Relaxed point defects in Bi2Mo3O12 (P21/c)

Each is one defect in a periodic cell, named by the atoms that it adds and removes. Nearby atoms may have rearranged, and its site needn't be the most stable one. Unless it was free, the lattice is the bulk crystal's, which may come from another functional.

Ga in place of one Bi atom (Bi15GaMo24O96, charge -2), loosely relaxed in r2SCAN:
136
Lattice="4.9268 0 -10.8833 7.7082 -11.4661 -0.0292 -7.7082 -11.4661 0.0292" pbc="T T T"
O 2.531 -17.879 -10.612
O 2.591 -6.411 -10.636
O 10.478 -9.089 -10.189
O 1.677 -14.818 -10.087
O 9.39 -14.833 -10.134
O -2.087 -11.994 -10.066
O 5.571 -12.026 -10.059
O 2.808 -9.112 -10.135
O 5.519 -9.067 -10.06
Mo 4.156 -21.614 -10.012
O 5.502 -20.51 -10.049
Bi 3.809 -15.739 -9.998
O 9.841 -11.764 -9.974
Mo 4.18 -10.168 -10.01
Bi 3.847 -4.235 -10.005
O 2.15 -11.784 -9.888
Mo -0.052 -15.483 -9.675
Mo 7.647 -15.48 -9.726
O 5.882 -14.973 -9.273
O 5.906 -3.479 -9.279
O 5.359 -17.84 -9.179
O 5.363 -6.43 -9.125
O 7.821 -13.59 -8.786
Mo 9.622 -12.993 -8.818
O 3.603 -2.368 -8.751
O 3.6 -13.855 -8.713
Mo 1.934 -12.985 -8.703
O 0.162 -13.584 -8.647
O 0.32 -16.62 -8.455
O 8.025 -16.617 -8.507
O -3.516 -10.876 -8.3
O 4.214 -10.851 -8.287
Bi 1.754 -18.795 -8.201
Bi 1.695 -7.298 -8.236
Bi 5.686 -12.977 -8.104
Bi -2.061 -12.881 -8.075
O 3.189 -5.087 -8.059
O 3.155 -16.581 -8.05
O -0.645 -10.907 -7.817
O 7.054 -10.899 -7.847
O 3.832 -19.628 -7.722
Mo 5.438 -18.736 -7.665
O -0.473 -7.866 -7.708
O 3.795 -8.135 -7.615
O 7.236 -7.848 -7.625
Mo 5.459 -7.261 -7.59
O 9.621 -12.228 -7.274
O 2.047 -12.168 -7.163
O 9.189 -9.267 -7.093
O 1.505 -9.216 -7.06
Mo 7.46 -9.752 -6.635
Mo -0.299 -9.74 -6.594
Ga 3.594 -21.438 -6.479
O 5.177 -17.567 -6.448
O 5.219 -6.067 -6.404
Mo 3.222 -15.953 -6.304
Bi 3.57 -9.975 -6.312
O 1.834 -6.304 -6.297
Mo 3.198 -4.435 -6.326
O 1.875 -3.327 -6.274
O 1.958 -17.864 -6.241
O 4.592 -14.897 -6.178
O 1.887 -14.843 -6.234
O -1.961 -9.083 -6.234
O 5.701 -9.091 -6.218
O 4.585 -3.412 -6.163
O -2.732 -12.247 -5.692
O 4.828 -12.185 -5.72
O 0.091 -10.753 -5.184
O 7.786 -10.786 -5.212
O 0.388 -19.549 -4.658
O 6.939 -13.806 -4.72
O 0.347 -8.046 -4.709
O 3.149 -16.659 -4.558
O -0.741 -13.891 -4.596
Bi 1.372 -12.973 -4.571
O 3.053 -8.15 -4.596
Mo 1.735 -7.021 -4.56
O 3.1 -5.177 -4.589
Bi 1.401 -1.365 -4.609
Mo 1.789 -18.53 -4.472
O -0.26 -5.373 -4.477
O -0.344 -16.875 -4.419
O 3.072 -19.639 -4.296
Mo -2.486 -13.2 -4.26
Mo 5.213 -13.185 -4.314
O -4.26 -13.701 -3.825
O 3.448 -13.713 -3.829
O 2.883 -10.798 -3.723
O -4.862 -10.89 -3.629
O 5.435 -15.058 -3.264
Mo -0.494 -4.188 -3.277
O 1.141 -3.292 -3.276
Mo -0.526 -15.681 -3.233
O -2.308 -15.086 -3.194
O 1.162 -14.825 -3.248
O -2.124 -12.015 -3.061
O 5.565 -12.014 -3.115
O 1.73 -17.749 -2.777
Bi -0.798 -9.951 -2.82
Bi 6.962 -9.915 -2.84
O 1.757 -6.355 -2.826
O 8.385 -12.049 -2.66
Bi 3.204 -4.182 -2.654
Bi 3.224 -15.675 -2.628
O 0.712 -12.08 -2.617
O 4.579 -6.306 -2.356
O -3.103 -6.295 -2.345
O 1.321 -20.512 -2.164
Mo -4.733 -9.952 -2.19
Mo 2.983 -9.949 -2.201
O -2.959 -9.344 -2.173
O 4.745 -9.326 -2.242
O 1.322 -9.073 -2.188
O -0.394 -5.038 -1.755
O -0.439 -16.507 -1.69
O -0.991 -19.423 -1.6
O -0.976 -7.984 -1.609
Mo 4.96 -7.455 -1.144
Mo -2.738 -7.444 -1.128
O 2.771 -11.135 -1.003
O -0.604 -13.872 -0.864
Mo 0.727 -12.766 -0.899
O -4.968 -11.086 -0.941
O -0.676 -10.902 -0.852
O 7.013 -10.88 -0.887
Bi 1.093 -7.226 -0.88
Mo 0.747 -1.281 -0.911
Bi 1.1 -18.676 -0.834
O -5.581 -13.79 -0.769
O 2.105 -13.81 -0.754
O 3.231 -8.114 -0.76
O -0.587 -2.391 -0.847
O -4.449 -8.052 -0.685
O 2.386 -16.502 -0.248
O 2.397 -5.039 -0.226

Ga in place of one Bi atom (Bi15GaMo24O96), loosely relaxed in r2SCAN:
136
Lattice="4.9268 0 -10.8833 7.7082 -11.4661 -0.0292 -7.7082 -11.4661 0.0292" pbc="T T T"
O 2.589 -6.433 -10.661
O 2.55 -17.901 -10.586
Mo 7.78 -15.258 -10.265
O 9.559 -14.655 -10.248
O 10.508 -9.111 -10.158
O 1.722 -14.845 -10.079
O 2.788 -9.142 -10.1
Mo 4.155 -21.645 -9.982
O 5.501 -20.532 -10.033
O -2.114 -12.042 -10.001
O 5.484 -11.994 -10.026
Mo 4.187 -10.16 -9.968
O 5.497 -9.021 -10.009
Bi 3.878 -4.279 -10.019
Bi 3.859 -15.797 -9.943
O 2.272 -11.839 -9.897
O 10.007 -11.744 -9.94
Mo -0.011 -15.478 -9.698
O 6.004 -14.934 -9.58
O 8.002 -16.69 -9.349
O 5.938 -3.479 -9.262
O 5.328 -6.386 -9.163
O 5.283 -17.834 -9.109
O 7.925 -13.608 -8.899
Mo 9.718 -12.973 -8.794
O 3.665 -13.917 -8.661
O 0.211 -13.58 -8.672
Mo 2.006 -13.018 -8.701
O 3.649 -2.387 -8.665
O 0.336 -16.624 -8.47
Bi 1.733 -7.247 -8.278
Bi 1.703 -18.692 -8.166
Bi 5.782 -13.061 -8.195
O -3.482 -10.847 -8.22
O 4.229 -10.819 -8.247
O 3.102 -5.119 -8.054
O 3.155 -16.594 -7.956
Bi -1.975 -12.982 -8.047
O -0.64 -10.869 -7.838
O 7.057 -10.917 -7.846
O 7.219 -7.855 -7.667
O -0.497 -7.82 -7.655
O 3.775 -19.597 -7.573
Mo 5.437 -18.708 -7.595
O 3.771 -8.102 -7.611
Mo 5.452 -7.246 -7.641
O 2.081 -12.166 -7.183
O 9.693 -12.19 -7.24
O 1.489 -9.204 -7.081
O 9.182 -9.242 -7.048
Mo 7.415 -9.775 -6.614
Mo -0.271 -9.731 -6.613
O 5.246 -6.056 -6.451
O 5.237 -17.55 -6.374
Bi 3.559 -21.441 -6.288
Bi 3.55 -9.981 -6.315
O 1.718 -6.282 -6.284
Mo 3.181 -4.44 -6.323
O 1.814 -17.759 -6.196
Mo 3.142 -15.939 -6.206
O 1.834 -14.798 -6.21
O -1.996 -9.089 -6.194
O 5.689 -9.099 -6.248
O 4.559 -3.406 -6.19
O 1.836 -3.344 -6.234
O 4.525 -14.918 -6.015
O -2.849 -12.198 -5.622
O 4.81 -12.242 -5.643
O 0.089 -10.771 -5.239
O 7.719 -10.819 -5.231
O 0.306 -19.611 -4.695
O 0.332 -8.085 -4.707
O -0.779 -13.859 -4.596
O 3.053 -8.15 -4.625
Mo 1.716 -7.047 -4.578
O 3.144 -5.21 -4.619
O 3.03 -19.672 -4.544
Mo 1.684 -18.567 -4.487
O 6.839 -13.925 -4.543
Bi 1.345 -12.982 -4.544
Bi 1.337 -1.577 -4.515
O 3.037 -16.602 -4.428
O -0.325 -16.879 -4.327
O -0.542 -5.424 -4.319
Mo -2.512 -13.214 -4.218
Mo 5.144 -13.21 -4.217
O -4.299 -13.753 -3.79
O 3.371 -13.708 -3.685
O -4.851 -10.828 -3.668
O 2.899 -10.799 -3.716
O 1.189 -14.827 -3.192
O 1.066 -3.417 -3.245
Mo -0.498 -15.682 -3.14
O -2.286 -15.08 -3.138
O 5.229 -15.109 -3.066
Mo -0.669 -4.227 -3.141
O -2.169 -12.055 -3.013
O 5.537 -12.022 -3.045
Ga 3.181 -15.467 -2.922
O 1.72 -6.337 -2.864
O 1.636 -17.972 -2.793
Bi 6.948 -9.956 -2.804
Bi -0.747 -9.908 -2.822
O 0.667 -12.017 -2.652
O 8.423 -12.107 -2.608
Bi 3.189 -4.254 -2.646
O -3.09 -6.372 -2.401
O 4.778 -9.297 -2.25
O 4.625 -6.292 -2.35
Mo 3.007 -9.915 -2.214
O -2.937 -9.363 -2.213
O 1.342 -9.038 -2.214
O 1.315 -20.61 -2.092
Mo -4.699 -9.986 -2.146
O -0.953 -19.456 -1.564
O -0.386 -16.522 -1.611
O -0.953 -8 -1.617
O -0.444 -5.078 -1.619
Mo -2.743 -7.462 -1.169
O 2.878 -15.943 -1.081
Mo 4.974 -7.45 -1.137
O -4.862 -11.178 -0.953
O 2.807 -11.046 -0.976
O -0.607 -13.871 -0.909
Mo 0.631 -12.672 -0.922
O -0.622 -10.861 -0.856
Bi 1.069 -7.216 -0.889
Mo 0.749 -1.324 -0.861
Bi 1.087 -18.786 -0.828
O 7.045 -10.914 -0.848
O 3.257 -8.085 -0.773
O -0.576 -2.444 -0.836
O -5.575 -13.827 -0.705
O 2.102 -13.559 -0.71
O -4.451 -8.136 -0.741
O 2.413 -5.038 -0.236

Ga in place of one Bi atom (Bi15GaMo24O96, charge -1, atomic moments summing to 0.8 μB), loosely relaxed in r2SCAN:
136
Lattice="4.9268 0 -10.8833 7.7082 -11.4661 -0.0292 -7.7082 -11.4661 0.0292" pbc="T T T"
O 2.521 -6.393 -10.674
O 2.521 -17.898 -10.635
O 10.519 -9.112 -10.177
O 1.668 -14.826 -10.102
O 9.387 -14.775 -10.146
O 2.793 -9.116 -10.119
Mo 4.196 -21.613 -9.99
O 5.519 -20.501 -10.005
Bi 3.833 -15.726 -9.996
O -2.098 -12.016 -10.006
O 5.516 -12.021 -10.008
Mo 4.17 -10.159 -9.98
O 5.499 -9.046 -10.041
Bi 3.791 -4.213 -10.044
O 2.151 -11.801 -9.867
O 9.816 -11.771 -9.894
Mo 7.659 -15.459 -9.824
Mo -0.052 -15.475 -9.72
O 5.891 -14.961 -9.275
O 5.893 -3.479 -9.291
O 5.32 -17.854 -9.186
O 5.33 -6.411 -9.166
O 3.586 -13.877 -8.685
O 7.864 -13.582 -8.655
Mo 1.932 -12.988 -8.671
Mo 9.627 -12.969 -8.71
O 3.593 -2.374 -8.716
O 8.048 -16.638 -8.628
O 0.16 -13.598 -8.637
O 0.304 -16.633 -8.507
O 4.198 -10.826 -8.251
Bi 1.697 -7.237 -8.256
Bi 1.69 -18.71 -8.23
O -3.5 -10.849 -8.249
Bi -2.028 -12.994 -8.055
Bi 5.684 -13.017 -8.081
O 3.162 -5.104 -8.065
O 3.155 -16.604 -8.039
O -0.642 -10.906 -7.797
O 7.046 -10.891 -7.821
Mo 5.455 -18.715 -7.668
O -0.485 -7.861 -7.686
O 7.209 -7.862 -7.675
O 3.782 -19.583 -7.621
O 3.783 -8.121 -7.609
Mo 5.443 -7.245 -7.639
O 2.047 -12.143 -7.151
O 9.756 -12.139 -7.174
O 1.484 -9.215 -7.055
O 9.185 -9.226 -7.081
Mo 7.421 -9.75 -6.6
Mo -0.275 -9.749 -6.587
O 5.285 -17.537 -6.464
O 5.231 -6.048 -6.45
Bi 3.552 -21.432 -6.313
O 1.751 -17.743 -6.285
Mo 3.187 -15.903 -6.315
O 1.86 -14.783 -6.265
Bi 3.544 -9.974 -6.307
O 1.8 -6.289 -6.293
Mo 3.213 -4.431 -6.339
O 1.88 -3.322 -6.274
O 4.582 -14.877 -6.196
O -1.996 -9.082 -6.21
O 5.699 -9.095 -6.209
O 4.59 -3.384 -6.209
O -2.858 -12.156 -5.658
O 4.847 -12.192 -5.636
O 0.073 -10.762 -5.191
O 7.776 -10.797 -5.222
O 0.305 -19.594 -4.732
O 3.029 -19.631 -4.651
O -0.77 -13.827 -4.717
O 0.348 -8.077 -4.709
Mo 1.677 -18.533 -4.581
O 3.144 -16.652 -4.61
O 6.941 -13.87 -4.624
O 3.057 -8.145 -4.618
Mo 1.725 -7.033 -4.572
O 3.146 -5.174 -4.615
Bi 1.403 -13.022 -4.493
Bi 1.393 -1.495 -4.549
O -0.287 -16.887 -4.413
O -0.256 -5.424 -4.449
Mo -2.463 -13.188 -4.28
Mo 5.196 -13.221 -4.247
O 3.464 -13.821 -3.798
O -4.235 -13.731 -3.813
O -4.829 -10.799 -3.691
O 2.885 -10.802 -3.68
O 5.411 -15.152 -3.256
Mo -0.493 -4.226 -3.27
O 1.177 -3.352 -3.261
Mo -0.47 -15.72 -3.187
O -2.234 -15.063 -3.175
O 1.125 -14.822 -3.212
O -2.106 -12.039 -3.059
Ga 3.524 -15.726 -2.98
O 5.548 -12.076 -3.023
O 1.704 -17.899 -2.884
Bi 6.948 -9.951 -2.811
Bi -0.769 -9.936 -2.785
O 1.773 -6.36 -2.845
Bi 3.274 -4.212 -2.662
O 0.711 -12.091 -2.58
O 8.428 -12.084 -2.625
O 4.556 -17.68 -2.428
O 4.615 -6.318 -2.4
O 1.312 -20.557 -2.176
Mo -4.728 -9.939 -2.171
Mo 2.977 -9.948 -2.16
O 4.758 -9.352 -2.208
O -2.961 -9.306 -2.235
O 1.309 -9.069 -2.168
O -0.387 -16.598 -1.662
O -0.998 -7.931 -1.652
O -0.385 -5.05 -1.725
O -0.98 -19.457 -1.608
Mo 4.966 -7.463 -1.174
Mo -2.77 -7.388 -1.207
O -4.918 -11.122 -0.967
O 2.762 -11.118 -0.954
Bi 1.089 -18.616 -0.917
Mo 0.697 -12.77 -0.851
O 7.063 -10.899 -0.854
Bi 1.074 -7.197 -0.894
Mo 0.755 -1.293 -0.87
O -0.619 -13.906 -0.826
O -0.683 -10.895 -0.832
O -4.474 -8.069 -0.801
O 3.233 -8.102 -0.79
O -0.58 -2.402 -0.827
O -5.576 -13.802 -0.705
O 2.078 -13.763 -0.611
O 2.376 -16.466 -0.319
O 2.382 -5.033 -0.265
